Relaxed point defects in MoSSe (Pnnm)

Each is one defect in a periodic cell, named by the atoms that it adds and removes. Nearby atoms may have rearranged, and its site needn't be the most stable one. Unless it was free, the lattice is the bulk crystal's, which may come from another functional.

Se in place of one Mo atom (Mo23S24Se25, charge -2), loosely relaxed in r2SCAN+rVV10:
72
Lattice="0 -11.1929 0 0 -5.5965 9.7147 -12.8346 0 0" pbc="T T T"
Se -11.333 -7.324 0.013
S -8.097 -7.312 0.016
Mo -9.627 -3.639 0.012
Se -11.328 -1.761 0.007
S -8.115 -1.773 0.005
Mo -3.21 -10.326 1.614
Se -4.93 -6.605 1.614
S -1.699 -6.595 1.613
Mo -9.619 -6.406 1.629
Mo -3.211 -4.736 1.614
S -11.139 -4.57 1.617
Se -7.909 -4.558 1.619
Se -4.919 -1.006 1.612
S -1.698 -0.995 1.615
Mo -9.619 -12.081 1.683
Se -7.884 -10.203 1.734
S -11.172 -10.22 1.781
S -4.72 -9.39 3.233
Se -1.496 -9.398 3.235
Mo -3.208 -7.529 3.232
Se -11.319 -7.388 3.217
S -8.131 -7.4 3.222
S -4.718 -3.794 3.234
Se -1.5 -3.805 3.234
Mo -9.624 -3.659 3.24
Mo -3.208 -1.931 3.235
Se -11.337 -12.989 3.273
S -8.11 -12.997 3.277
Mo -9.626 -9.274 3.362
Se -4.926 -12.196 4.85
Mo -9.626 -6.472 4.841
S -11.154 -4.619 4.807
Se -7.896 -4.615 4.816
S -1.7 -12.189 4.855
Mo -9.623 -12.062 4.891
Mo -3.211 -10.328 4.852
S -11.161 -10.221 4.92
Se -7.888 -10.212 4.913
Se -4.924 -6.601 4.854
S -1.698 -6.591 4.855
Mo -3.212 -4.728 4.856
Mo -9.626 -3.68 6.376
Mo -3.213 -13.123 6.472
Se -11.315 -12.992 6.521
S -8.131 -13.003 6.516
S -4.719 -9.392 6.472
Se -1.5 -9.402 6.474
Mo -9.624 -9.274 6.501
Mo -3.209 -7.528 6.474
Se -11.335 -7.422 6.453
S -8.11 -7.423 6.453
S -4.72 -3.794 6.474
Se -1.499 -3.799 6.472
S -11.235 -4.668 7.899
Se -7.824 -4.646 7.939
Mo -9.622 -6.488 8.036
Se -4.931 -12.199 8.094
S -1.701 -12.194 8.094
Mo -9.618 -12.012 8.11
Mo -3.212 -10.332 8.092
S -11.144 -10.178 8.122
Se -7.904 -10.166 8.123
Se -4.92 -6.602 8.093
S -1.696 -6.592 8.091
Mo -3.209 -4.73 8.092
Se -9.646 -15.439 9.641
S -4.722 -14.99 9.71
Se -1.493 -14.991 9.712
Mo -3.213 -13.126 9.711
S -4.718 -9.392 9.712
Se -1.496 -9.406 9.71
Mo -3.204 -7.532 9.709

Se in place of one Mo atom (Mo23S24Se25, charge -1, atomic moments summing to 0.8 μB), loosely relaxed in r2SCAN+rVV10:
72
Lattice="0 -11.1929 0 0 -5.5965 9.7147 -12.8346 0 0" pbc="T T T"
Se -11.322 -7.31 0.01
S -8.129 -7.315 0.011
Mo -9.626 -3.635 0.009
Se -11.332 -1.763 0.005
S -8.112 -1.776 0.005
Mo -3.21 -10.327 1.615
Se -4.927 -6.603 1.614
S -1.7 -6.595 1.613
Mo -9.619 -6.395 1.61
Mo -3.212 -4.734 1.614
S -11.14 -4.558 1.616
Se -7.906 -4.547 1.616
Se -4.918 -1.007 1.614
S -1.699 -0.997 1.616
Mo -9.62 -12.087 1.685
S -11.184 -10.236 1.793
Se -7.873 -10.217 1.754
S -4.719 -9.391 3.234
Se -1.5 -9.399 3.236
Mo -3.21 -7.529 3.232
Se -11.317 -7.394 3.208
S -8.131 -7.405 3.214
S -4.719 -3.795 3.234
Se -1.501 -3.805 3.234
Mo -9.622 -3.655 3.236
Mo -3.208 -1.933 3.235
Se -11.339 -12.992 3.276
S -8.11 -12.997 3.28
Mo -9.626 -9.283 3.354
Mo -9.624 -6.474 4.834
S -11.147 -4.622 4.798
Se -7.899 -4.616 4.806
Se -4.923 -12.198 4.853
S -1.702 -12.19 4.856
Mo -9.624 -12.065 4.895
Mo -3.212 -10.328 4.853
S -11.154 -10.219 4.924
Se -7.892 -10.213 4.918
Se -4.921 -6.603 4.853
S -1.7 -6.593 4.852
Mo -3.212 -4.731 4.853
Se -11.339 -7.413 6.448
S -8.105 -7.417 6.449
Mo -9.628 -3.682 6.376
Mo -3.213 -13.124 6.474
Se -11.319 -12.994 6.522
S -8.132 -13.004 6.518
S -4.719 -9.391 6.473
Se -1.501 -9.402 6.474
Mo -9.624 -9.257 6.5
Mo -3.208 -7.53 6.472
S -4.72 -3.795 6.474
Se -1.501 -3.801 6.472
S -11.209 -4.657 7.908
Se -7.844 -4.637 7.942
Mo -9.622 -6.492 8.035
Se -4.928 -12.199 8.095
S -1.701 -12.192 8.094
Mo -9.622 -12.003 8.12
Mo -3.212 -10.331 8.092
S -11.144 -10.163 8.115
Se -7.904 -10.154 8.117
Se -4.917 -6.603 8.093
S -1.698 -6.593 8.091
Mo -3.209 -4.731 8.092
Se -9.621 -15.48 9.675
S -4.72 -14.989 9.711
Se -1.496 -14.993 9.712
Mo -3.212 -13.125 9.711
S -4.718 -9.392 9.711
Se -1.498 -9.405 9.71
Mo -3.205 -7.532 9.71

Mo in place of one S atom (Mo25S23Se24, charge -2, atomic moments summing to 1.7 μB), loosely relaxed in r2SCAN+rVV10:
72
Lattice="0 -11.1929 0 0 -5.5965 9.7147 -12.8346 0 0" pbc="T T T"
S -4.726 -9.436 0
Se -1.495 -9.435 0
Mo -9.553 -9.169 0.001
Mo -3.218 -7.571 0
Se -11.188 -7.279 0
S -4.742 -3.839 0
Se -1.516 -3.85 0.002
Mo -3.224 -1.974 0
S -8.027 -1.716 0.001
Mo -9.561 -12.006 1.609
Mo -3.215 -10.367 1.62
S -11.072 -10.135 1.595
Se -7.86 -10.063 1.614
Se -4.955 -6.658 1.602
S -1.711 -6.635 1.619
Mo -3.231 -4.778 1.617
Se -7.819 -4.6 1.624
S -11.088 -4.544 1.595
Se -4.932 -1.041 1.62
S -1.708 -1.04 1.615
Mo -9.656 -6.451 1.883
Se -11.305 -12.966 3.17
S -8.06 -12.972 3.211
S -4.727 -9.437 3.24
Se -1.503 -9.444 3.241
Mo -3.217 -7.577 3.235
S -4.729 -3.834 3.241
Se -1.507 -3.848 3.233
Mo -9.59 -3.634 3.208
Mo -3.217 -1.975 3.235
Mo -9.603 -9.229 3.274
S -8.073 -7.41 3.344
Se -11.418 -7.449 3.361
Mo -9.616 -12.08 4.803
S -11.1 -4.593 4.832
Se -4.933 -12.238 4.856
S -1.709 -12.233 4.856
Mo -3.219 -10.37 4.858
S -11.099 -10.188 4.886
Se -7.908 -10.196 4.857
Se -4.929 -6.643 4.859
S -1.711 -6.638 4.859
Mo -9.615 -6.481 4.911
Mo -3.219 -4.773 4.856
Se -7.911 -4.596 4.855
Mo -9.609 -14.826 6.445
Se -11.423 -13.04 6.356
S -8.074 -13.006 6.374
Mo -3.216 -13.17 6.477
S -4.728 -9.434 6.475
Se -1.509 -9.446 6.484
Mo -9.585 -9.23 6.505
Mo -3.218 -7.57 6.482
Se -11.303 -7.367 6.539
S -8.062 -7.367 6.502
S -4.726 -3.838 6.476
Se -1.502 -3.847 6.474
Mo -9.665 -12.034 7.829
S -11.074 -15.73 8.124
Se -7.863 -15.655 8.098
Se -4.956 -12.257 8.113
S -1.709 -12.233 8.098
Mo -3.23 -10.379 8.1
Se -7.821 -10.191 8.092
S -11.093 -10.128 8.115
Se -4.932 -6.638 8.096
S -1.707 -6.637 8.101
Mo -9.559 -6.407 8.108
Mo -3.215 -4.771 8.095
Mo -8.109 -12.278 9.711
Mo -9.517 -9.186 9.713
Se -11.252 -7.35 9.711

Mo in place of one S atom (Mo25S23Se24, charge -4), loosely relaxed in r2SCAN+rVV10:
72
Lattice="0 -11.1929 0 0 -5.5965 9.7147 -12.8346 0 0" pbc="T T T"
Mo -9.512 -9.07 0.003
Se -11.255 -7.275 0.003
Mo -9.585 -3.635 0.008
Se -11.262 -1.713 0.012
S -8.065 -1.746 0.026
Se -5.042 -6.734 1.487
Se -7.804 -4.681 1.544
Mo -9.571 -11.948 1.625
Mo -3.214 -10.41 1.612
S -11.051 -10.066 1.587
Se -7.835 -10.028 1.605
S -1.739 -6.678 1.616
Mo -3.254 -4.813 1.574
S -11.12 -4.508 1.635
Se -4.941 -1.081 1.622
S -1.724 -1.098 1.62
Mo -9.628 -6.372 1.684
Se -11.315 -12.865 3.217
S -8.077 -12.92 3.228
S -4.74 -9.488 3.234
Mo -3.244 -7.618 3.226
S -8.097 -7.326 3.25
S -4.74 -3.895 3.229
Se -1.534 -3.903 3.226
Mo -9.635 -3.54 3.226
Mo -3.24 -2.027 3.241
Se -1.516 -9.477 3.251
Mo -9.582 -9.182 3.251
Se -11.336 -7.351 3.284
S -1.722 -12.284 4.847
Mo -9.606 -11.995 4.85
Se -4.96 -6.695 4.841
S -1.737 -6.695 4.849
Se -7.907 -4.512 4.825
Se -4.975 -12.286 4.865
Mo -3.238 -10.438 4.857
S -11.1 -10.118 4.871
Se -7.889 -10.125 4.876
Mo -9.596 -6.406 4.877
Mo -3.238 -4.83 4.857
S -11.098 -4.53 4.859
Mo -9.587 -14.796 6.481
Mo -3.229 -13.198 6.462
Se -11.338 -12.954 6.455
S -8.117 -12.927 6.482
S -4.755 -9.501 6.481
Se -1.53 -9.498 6.482
Mo -9.59 -9.177 6.502
Mo -3.244 -7.633 6.469
Se -11.289 -7.306 6.519
S -8.064 -7.317 6.498
S -4.731 -3.872 6.482
Se -1.52 -3.883 6.467
S -11.044 -15.683 8.149
Se -7.831 -15.616 8.12
S -1.74 -12.277 8.091
Mo -9.634 -11.941 8.056
Mo -3.251 -10.418 8.131
S -11.135 -10.09 8.093
Se -7.824 -10.147 8.144
Se -4.944 -6.683 8.091
S -1.725 -6.699 8.087
Mo -9.557 -6.369 8.128
Mo -3.217 -4.822 8.101
Se -5.106 -12.345 8.255
Mo -7.401 -12.2 9.569
S -4.723 -15.095 9.713
Se -1.47 -15.117 9.707
Mo -3.205 -13.271 9.71
S -4.785 -9.469 9.706
Se -1.519 -9.492 9.709
Mo -3.237 -7.633 9.71

Mo in place of one S atom (Mo25S23Se24, charge +1, atomic moments summing to 0.9 μB), loosely relaxed in r2SCAN+rVV10:
72
Lattice="0 -11.1929 0 0 -5.5965 9.7147 -12.8346 0 0" pbc="T T T"
Mo -9.703 -9.179 0.012
Se -11.395 -7.343 0.005
Mo -9.556 -3.622 0.009
Se -11.267 -1.737 0.006
S -8.056 -1.739 0.01
Mo -9.568 -11.981 1.61
Mo -3.225 -10.358 1.619
Se -7.86 -9.994 1.608
Se -4.958 -6.655 1.592
S -1.732 -6.621 1.621
Mo -9.609 -6.492 1.569
Mo -3.247 -4.76 1.607
S -11.07 -4.568 1.607
Se -7.857 -4.636 1.575
Se -4.94 -1.028 1.613
S -1.718 -1.03 1.616
S -11.132 -10.157 1.673
Se -11.265 -12.951 3.221
S -8.065 -12.941 3.224
S -4.742 -9.43 3.235
Se -1.522 -9.425 3.243
Mo -3.243 -7.566 3.233
S -8.088 -7.362 3.226
S -4.745 -3.821 3.231
Se -1.526 -3.836 3.222
Mo -9.559 -3.641 3.224
Mo -3.234 -1.963 3.23
Mo -9.598 -9.202 3.274
Se -11.305 -7.353 3.269
Se -4.946 -12.23 4.847
S -1.727 -6.628 4.847
Mo -3.235 -4.764 4.844
S -11.086 -4.566 4.826
S -1.728 -12.223 4.854
Mo -9.578 -12.008 4.858
Mo -3.237 -10.359 4.857
S -11.085 -10.156 4.904
Se -7.863 -10.143 4.869
Se -4.946 -6.632 4.856
Mo -9.575 -6.417 4.868
Se -7.866 -4.551 4.856
Mo -9.602 -14.8 6.451
Mo -3.242 -13.164 6.468
S -8.09 -12.959 6.492
Se -11.308 -12.95 6.458
S -4.747 -9.418 6.472
Se -1.528 -9.431 6.479
Mo -9.555 -9.236 6.507
Mo -3.235 -7.559 6.471
Se -11.26 -7.356 6.511
S -8.063 -7.344 6.506
S -4.74 -3.835 6.465
Se -1.52 -3.83 6.46
S -11.127 -15.754 8.057
Se -7.859 -15.569 8.124
Se -4.956 -12.251 8.108
S -1.732 -12.217 8.081
Mo -3.248 -10.356 8.095
S -11.068 -10.165 8.12
Se -4.94 -6.625 8.091
S -1.718 -6.627 8.087
Mo -9.563 -6.385 8.122
Mo -3.224 -4.762 8.083
Mo -9.605 -12.087 8.154
Se -7.853 -10.233 8.157
S -4.721 -15.018 9.709
Se -1.51 -15.031 9.709
Mo -7.673 -13.205 9.705
Mo -3.215 -13.161 9.707
S -4.749 -9.41 9.709
Se -1.529 -9.434 9.708
Mo -3.233 -7.556 9.709

Mo in place of one S atom (Mo25S23Se24, charge -1, atomic moments summing to 2.7 μB), loosely relaxed in r2SCAN+rVV10:
72
Lattice="0 -11.1929 0 0 -5.5965 9.7147 -12.8346 0 0" pbc="T T T"
Mo -9.587 -9.159 0.009
Se -11.31 -7.334 0.004
Mo -9.601 -3.609 0.007
Se -11.288 -1.72 0.005
S -8.08 -1.748 0.007
Mo -9.582 -11.989 1.621
Mo -3.213 -10.383 1.616
S -11.093 -10.127 1.62
Se -7.872 -10.065 1.607
Se -4.946 -6.677 1.589
S -1.713 -6.646 1.62
Mo -9.652 -6.404 1.636
Mo -3.231 -4.786 1.608
Se -7.892 -4.611 1.587
S -11.13 -4.524 1.62
Se -4.934 -1.053 1.615
S -1.709 -1.056 1.617
Se -11.297 -12.925 3.228
S -8.083 -12.943 3.239
S -4.729 -9.451 3.234
Se -1.507 -9.452 3.242
Mo -3.227 -7.587 3.234
S -8.113 -7.344 3.211
Se -1.512 -3.857 3.227
S -4.733 -3.848 3.232
Mo -9.601 -3.611 3.231
Mo -3.225 -1.987 3.232
Mo -9.596 -9.21 3.252
Se -11.335 -7.362 3.268
Mo -3.223 -4.786 4.849
S -11.105 -4.552 4.85
Se -4.939 -12.254 4.853
S -1.718 -12.247 4.854
Mo -9.602 -12.009 4.86
Mo -3.226 -10.383 4.857
S -11.101 -10.144 4.876
Se -7.891 -10.14 4.873
Se -4.939 -6.655 4.853
S -1.716 -6.65 4.851
Mo -9.603 -6.415 4.863
Se -7.894 -4.544 4.852
Mo -9.601 -14.808 6.471
Mo -3.228 -13.185 6.471
Se -11.338 -12.959 6.453
S -8.116 -12.944 6.51
Se -1.514 -9.453 6.477
S -4.735 -9.444 6.475
Mo -9.595 -9.208 6.498
Mo -3.225 -7.583 6.471
Se -11.294 -7.333 6.497
S -8.079 -7.344 6.484
S -4.729 -3.857 6.471
Se -1.505 -3.855 6.465
S -11.091 -15.723 8.109
Se -7.876 -15.658 8.115
Se -4.947 -12.273 8.117
S -1.714 -12.242 8.085
Mo -9.657 -11.998 8.085
Mo -3.232 -10.382 8.097
Se -7.89 -10.211 8.145
S -11.132 -10.117 8.105
S -1.71 -6.652 8.088
Se -4.934 -6.649 8.091
Mo -9.579 -6.393 8.107
Mo -3.212 -4.787 8.089
Se -1.488 -15.059 9.71
S -4.713 -15.047 9.71
Mo -3.198 -13.192 9.709
Mo -7.513 -12.716 9.702
Se -1.514 -9.455 9.71
S -4.738 -9.438 9.71
Mo -3.223 -7.582 9.71

Mo in place of one S atom (Mo25S23Se24, charge -3, atomic moments summing to 0.9 μB), loosely relaxed in r2SCAN+rVV10:
72
Lattice="0 -11.1929 0 0 -5.5965 9.7147 -12.8346 0 0" pbc="T T T"
S -4.729 -9.434 0
Se -1.497 -9.43 0.001
Mo -9.548 -9.174 0.001
Mo -3.226 -7.561 0.003
Mo -8.15 -6.664 0
Se -1.519 -3.857 0.003
S -8.019 -1.709 0.001
Mo -9.558 -12.006 1.609
Mo -3.217 -10.361 1.623
S -11.068 -10.135 1.597
Se -7.856 -10.063 1.615
Se -4.988 -6.649 1.581
S -1.701 -6.633 1.611
Mo -3.238 -4.789 1.617
Se -7.797 -4.591 1.626
S -11.079 -4.548 1.592
Se -4.932 -1.042 1.621
S -1.712 -1.039 1.612
Mo -9.65 -6.457 1.886
Se -11.307 -12.97 3.167
S -8.06 -12.975 3.211
S -4.73 -9.434 3.243
Se -1.505 -9.44 3.244
Mo -3.218 -7.567 3.216
Se -1.506 -3.851 3.231
S -4.729 -3.835 3.242
Mo -9.591 -3.635 3.21
Mo -3.217 -1.978 3.236
Mo -9.599 -9.229 3.277
S -8.069 -7.41 3.349
Se -11.419 -7.451 3.364
Mo -9.616 -12.08 4.798
S -11.099 -4.593 4.833
Se -4.937 -12.237 4.857
S -1.706 -12.236 4.856
Mo -3.219 -10.377 4.861
S -11.097 -10.189 4.884
Se -7.902 -10.2 4.857
Se -4.929 -6.641 4.857
S -1.719 -6.641 4.856
Mo -9.613 -6.479 4.916
Mo -3.22 -4.771 4.853
Se -7.908 -4.595 4.855
Mo -9.608 -14.824 6.444
Se -11.426 -13.04 6.353
S -8.072 -13.004 6.369
Mo -3.211 -13.163 6.485
Se -1.512 -9.452 6.486
S -4.727 -9.438 6.473
Mo -9.582 -9.235 6.503
Mo -3.219 -7.572 6.491
Se -11.299 -7.371 6.54
S -8.061 -7.37 6.503
S -4.725 -3.833 6.475
Se -1.5 -3.845 6.476
Mo -9.659 -12.037 7.823
S -11.071 -15.733 8.122
Se -7.859 -15.652 8.097
Se -4.983 -12.254 8.122
S -1.7 -12.237 8.106
Mo -3.236 -10.395 8.101
Se -7.8 -10.186 8.094
S -11.084 -10.129 8.116
Se -4.935 -6.635 8.097
S -1.709 -6.634 8.105
Mo -9.555 -6.407 8.108
Mo -3.216 -4.767 8.096
Se -11.183 -12.88 9.712
S -4.754 -9.447 9.714
Mo -9.505 -9.179 9.713
Mo -3.226 -7.572 9.711
Se -11.248 -7.353 9.71

Mo in place of one Se atom (Mo25S24Se23, charge -2), loosely relaxed in r2SCAN+rVV10:
72
Lattice="0 -11.1929 0 0 -5.5965 9.7147 -12.8346 0 0" pbc="T T T"
S -4.67 -9.372 0.02
Se -1.374 -9.338 0.009
Mo -3.15 -7.522 0.043
S -4.669 -3.779 0.016
Se -1.439 -3.775 0.031
Mo -9.675 -3.671 0.022
Mo -3.163 -1.912 0.029
S -8.18 -1.791 0
Mo -9.725 -6.478 1.494
Mo -9.705 -12.062 1.608
Mo -3.153 -10.303 1.623
S -11.224 -10.171 1.565
Se -8.015 -10.182 1.597
S -1.633 -6.567 1.642
Mo -3.16 -4.709 1.637
S -11.221 -4.645 1.57
Se -7.991 -4.633 1.612
Se -4.874 -0.976 1.65
S -1.649 -0.974 1.642
Se -4.868 -6.584 1.652
Se -11.423 -7.413 3.127
S -8.2 -13.005 3.235
Mo -9.733 -9.286 3.213
S -8.228 -7.427 3.175
Mo -9.7 -3.691 3.226
Se -11.398 -13 3.259
S -4.652 -9.382 3.268
Se -1.446 -9.385 3.267
Mo -3.148 -7.507 3.269
S -4.665 -3.774 3.266
Se -1.451 -3.785 3.263
Mo -3.153 -1.911 3.267
Se -8.002 -10.2 4.838
Mo -9.712 -6.497 4.813
S -11.201 -4.635 4.84
Se -7.982 -4.646 4.824
Se -4.854 -12.188 4.9
S -1.628 -12.171 4.88
Mo -9.69 -12.084 4.889
Mo -3.149 -10.314 4.908
S -11.223 -10.239 4.873
Se -4.871 -6.588 4.889
S -1.647 -6.576 4.89
Mo -3.161 -4.715 4.89
S -8.124 -13.062 6.431
S -8.212 -7.435 6.449
Mo -3.114 -13.107 6.511
S -4.666 -9.378 6.518
Se -1.427 -9.378 6.516
Mo -9.708 -9.318 6.487
Mo -3.153 -7.516 6.508
Se -11.403 -7.436 6.459
S -4.652 -3.764 6.516
Se -1.432 -3.797 6.503
Mo -9.676 -3.734 6.474
Se -11.445 -13.112 6.615
S -11.217 -15.789 8.102
Se -7.984 -15.818 8.106
Se -4.835 -12.187 8.122
Mo -9.571 -12.073 8.059
Mo -3.134 -10.307 8.131
Se -7.925 -10.15 8.096
Se -4.874 -6.578 8.122
S -1.639 -6.582 8.129
Mo -9.698 -6.487 8.089
Mo -3.136 -4.707 8.136
S -1.547 -12.202 8.189
S -11.224 -10.333 8.24
Mo -11.912 -12.505 8.998
Mo -9.713 -14.814 9.662
S -8.151 -13.008 9.68
Se -11.4 -7.406 9.71

Mo in place of one Se atom (Mo25S24Se23, charge +1, atomic moments summing to 0.9 μB), loosely relaxed in r2SCAN+rVV10:
72
Lattice="0 -11.1929 0 0 -5.5965 9.7147 -12.8346 0 0" pbc="T T T"
Mo -9.628 -9.189 0.007
S -8.025 -7.418 0.009
Mo -9.656 -3.662 0.009
Se -11.39 -1.802 0.01
S -8.175 -1.778 0.009
Mo -9.606 -6.502 1.541
Mo -9.693 -12.058 1.631
Mo -3.17 -10.303 1.616
S -11.182 -10.156 1.605
Se -7.961 -10.212 1.649
Se -4.893 -6.578 1.621
S -1.67 -6.575 1.594
S -11.171 -4.664 1.562
Mo -3.18 -4.709 1.61
Se -7.94 -4.571 1.622
Se -4.886 -0.979 1.616
S -1.668 -0.977 1.617
Se -11.411 -7.431 3.093
S -4.686 -9.373 3.231
Se -1.468 -9.383 3.24
Mo -9.683 -9.285 3.246
Mo -3.173 -7.512 3.23
S -8.161 -7.433 3.238
S -4.691 -3.775 3.232
Se -1.471 -3.785 3.231
Mo -9.694 -3.689 3.234
Mo -3.177 -1.914 3.233
Se -11.402 -13.001 3.264
S -8.205 -12.999 3.268
Se -4.888 -6.585 4.849
Mo -9.705 -6.486 4.818
Mo -3.181 -4.713 4.849
S -11.2 -4.622 4.846
Se -7.987 -4.629 4.836
Se -4.887 -12.182 4.855
S -1.669 -12.172 4.854
Mo -9.706 -12.081 4.913
Mo -3.179 -10.309 4.853
S -11.201 -10.213 4.877
Se -7.99 -10.225 4.885
S -1.669 -6.574 4.851
Mo -9.681 -14.89 6.478
Mo -3.172 -13.109 6.473
S -8.159 -13.033 6.485
S -4.69 -9.37 6.471
Se -1.472 -9.381 6.473
Mo -9.694 -9.287 6.494
Mo -3.177 -7.51 6.469
Se -11.402 -7.407 6.468
S -8.203 -7.412 6.462
S -4.686 -3.777 6.472
Se -1.468 -3.788 6.461
Se -11.412 -13.037 6.649
S -11.178 -15.76 8.119
Se -7.963 -15.811 8.075
Se -4.893 -12.174 8.084
S -1.671 -12.17 8.11
Mo -3.181 -10.304 8.093
Se -7.931 -10.161 8.106
Se -4.885 -6.576 8.088
S -1.668 -6.574 8.087
Mo -9.69 -6.466 8.1
Mo -3.169 -4.707 8.086
Mo -9.594 -12.088 8.179
S -11.172 -10.258 8.167
S -4.686 -14.976 9.708
Se -1.457 -14.946 9.709
Mo -3.199 -13.104 9.71
Mo -11.556 -13.001 9.673
S -4.691 -9.366 9.71
Se -1.472 -9.375 9.71
Mo -3.177 -7.505 9.709

Mo in place of one Se atom (Mo25S24Se23, charge -1, atomic moments summing to 0.9 μB), loosely relaxed in r2SCAN+rVV10:
72
Lattice="0 -11.1929 0 0 -5.5965 9.7147 -12.8346 0 0" pbc="T T T"
S -4.67 -9.376 0.025
Se -1.403 -9.358 0.021
Mo -3.155 -7.522 0.044
S -4.666 -3.783 0.02
Se -1.447 -3.774 0.04
Mo -9.668 -3.67 0.022
Mo -3.165 -1.912 0.031
Mo -9.71 -6.48 1.5
Mo -9.703 -12.058 1.603
Mo -3.158 -10.307 1.638
S -11.218 -10.163 1.558
Se -8.017 -10.177 1.586
S -1.638 -6.57 1.645
Mo -3.162 -4.712 1.647
S -11.215 -4.647 1.568
Se -7.982 -4.627 1.612
S -1.654 -0.977 1.646
Se -4.873 -6.585 1.653
Se -4.877 -0.982 1.652
Se -11.417 -7.411 3.125
S -8.204 -13.002 3.236
Mo -9.728 -9.282 3.211
S -8.219 -7.427 3.178
Mo -9.699 -3.695 3.226
Se -11.394 -12.997 3.251
S -4.663 -9.38 3.27
Se -1.447 -9.385 3.265
Mo -3.154 -7.512 3.268
S -4.672 -3.777 3.269
Se -1.452 -3.786 3.268
Mo -3.159 -1.915 3.268
Se -8.002 -10.203 4.835
Mo -9.706 -6.499 4.813
S -11.197 -4.64 4.837
Se -7.979 -4.648 4.82
Se -4.855 -12.187 4.903
S -1.637 -12.173 4.879
Mo -9.695 -12.073 4.889
Mo -3.151 -10.314 4.894
S -11.221 -10.229 4.867
Se -4.873 -6.589 4.888
S -1.651 -6.578 4.888
Mo -3.163 -4.716 4.889
S -8.132 -13.058 6.43
Mo -3.116 -13.114 6.515
S -4.659 -9.384 6.516
Se -1.437 -9.383 6.508
Mo -9.701 -9.313 6.477
Mo -3.157 -7.517 6.506
Se -11.399 -7.432 6.459
S -8.206 -7.433 6.451
S -4.655 -3.766 6.512
Se -1.433 -3.802 6.502
Mo -9.672 -3.735 6.464
Se -11.426 -13.101 6.606
S -11.211 -15.785 8.092
Se -7.984 -15.811 8.098
Se -4.835 -12.185 8.125
Mo -9.579 -12.077 8.078
Mo -3.132 -10.314 8.133
Se -7.926 -10.156 8.09
Se -4.872 -6.578 8.122
S -1.65 -6.58 8.127
Mo -9.694 -6.483 8.089
Mo -3.144 -4.706 8.129
S -1.558 -12.2 8.191
S -11.213 -10.325 8.234
Mo -11.899 -12.514 9.048
Mo -9.711 -14.796 9.651
S -8.137 -13.004 9.682
Se -11.394 -7.405 9.71
S -8.175 -7.386 9.714
